Relaxed structures from a DFT study of these cases:
- WCl5 adsorbed on a full inhibitor layer of butanethiol (bound by BuSH → C4H9* + S* + ½ H2; 2.7 per nm²) on bare W(110)
- the reaction WCl5 → WCl4* + Cl* at a full inhibitor layer of butanethiol (bound by BuSH → C4H9* + S* + ½ H2; 2.7 per nm²) on bare W(110)
- the reaction WCl5 → WCl5* (between the inhibitors) at a full inhibitor layer of butanethiol (bound by BuSH → C4H9* + S* + ½ H2; 2.7 per nm²) on bare W(110)
- WCl5 adsorbed on a full inhibitor layer of butanethiol (bound by BuSH → C4H9* + S* + ½ H2; 2.7 per nm²), less one molecule per cell, on bare W(110)

They can include metastable forms and reference structures, such as a clean host or a free molecule. Learned potentials proposed many of the starting structures, and made any amorphous part.

A slab (C12Cl5H27S3W85, net moment 0.6 μB), relaxed in r2SCAN+rVV10 with the first 42 atoms held:
132
Lattice="12.9382 0 0 -5.9863 11.47 0 0 0 25" pbc="T T F"
W 3.862 0.273 6
W 11.586 0.819 6
W 6.373 1.365 6
W 1.159 1.912 6
W 8.883 2.458 6
W 3.669 3.004 6
W -1.545 3.55 6
W 6.179 4.096 6
W 0.965 4.643 6
W 8.69 5.189 6
W 3.476 5.735 6
W -1.738 6.281 6
W 5.986 6.827 6
W 0.772 7.374 6
W 8.497 7.92 6
W 3.283 8.466 6
W -1.931 9.012 6
W 5.793 9.558 6
W 0.579 10.104 6
W -4.635 10.651 6
W 3.09 11.197 6
W 0 0 8.235
W 7.724 0.546 8.235
W 2.51 1.092 8.235
W 10.235 1.639 8.235
W 5.021 2.185 8.235
W -0.193 2.731 8.235
W 7.531 3.277 8.235
W 2.317 3.823 8.235
W 10.042 4.37 8.235
W 4.828 4.916 8.235
W -0.386 5.462 8.235
W 7.338 6.008 8.235
W 2.124 6.554 8.235
W -3.09 7.101 8.235
W 4.635 7.647 8.235
W -0.579 8.193 8.235
W 7.145 8.739 8.235
W 1.931 9.285 8.235
W -3.283 9.832 8.235
W 4.441 10.378 8.235
W -0.772 10.924 8.235
W -1.534 3.544 10.422
W 5.961 6.828 10.43
W 5.795 9.555 10.441
W 0.575 10.114 10.435
W 3.864 0.253 10.467
W 11.598 0.818 10.481
W 6.392 1.374 10.453
W 1.18 1.914 10.5
W 8.882 2.462 10.486
W 3.675 3.018 10.509
W 6.181 4.091 10.498
W 0.981 4.636 10.48
W 8.674 5.183 10.49
W 3.459 5.737 10.487
W -1.744 6.275 10.498
W 0.767 7.374 10.487
W 8.491 7.92 10.468
W 3.274 8.466 10.461
W -1.948 8.997 10.485
W -4.62 10.655 10.493
W 3.096 11.208 10.47
W 7.774 0.507 12.611
W 5.056 2.18 12.617
W -0.186 2.767 12.628
W 10.073 4.262 12.608
W 7.293 6.057 12.615
W 4.607 7.744 12.615
W -0.569 8.269 12.647
W 7.121 8.696 12.61
W 1.907 9.261 12.616
W 4.46 10.441 12.624
W -0.767 10.892 12.602
W 2.544 1.055 12.697
W 10.255 1.632 12.709
W 4.828 4.955 12.735
W -0.401 5.43 12.663
W 2.123 6.6 12.706
W -3.096 7.037 12.724
W -3.33 9.767 12.74
W 6.941 11.433 12.675
W 7.537 3.285 12.801
W 2.381 3.899 12.785
S 8.794 5.333 14.337
C 2.899 7.978 14.349
C 9.451 0.339 14.389
S 0.79 1.442 14.363
S -1.3 6.883 14.412
C -4.941 9.612 14.507
H 2.468 9.01 14.586
H 8.37 0.232 14.695
Cl 4.347 0.904 14.733
H 10.798 2.105 14.672
H 1.526 6.284 14.732
H 3.977 8.103 14.663
H -2.685 9.801 14.67
H 3.911 10.802 14.662
H 7.357 8.719 14.751
W 4.742 3.381 14.892
H 7.451 10.476 14.905
Cl 5.353 5.692 15.128
Cl 7.091 2.783 15.224
C 10.121 1.392 15.266
Cl 2.418 3.818 15.279
C 2.229 6.99 15.286
C -3.627 9.473 15.259
H -3.421 8.419 15.456
H 9.371 2.061 15.684
H 2.978 6.333 15.721
H 11.765 0.179 15.934
H 0.616 8.266 15.927
H -3.678 11.342 16.345
C 11.003 0.829 16.375
C 1.389 7.639 16.383
H -0.683 2.588 16.585
C -3.544 10.277 16.557
H -1.375 10.286 16.664
H 0.119 5.926 16.771
H 2.051 8.308 16.946
H 10.371 0.194 17.007
C 11.646 1.929 17.207
H -4.39 9.974 17.183
Cl 4.76 3.135 17.313
C 0.775 6.607 17.317
C -2.233 10.029 17.29
H -2.137 8.976 17.566
H 10.885 2.539 17.698
H 1.55 6.007 17.8
H -0.645 1.511 17.979
H 0.184 7.089 18.096
H -2.17 10.63 18.197
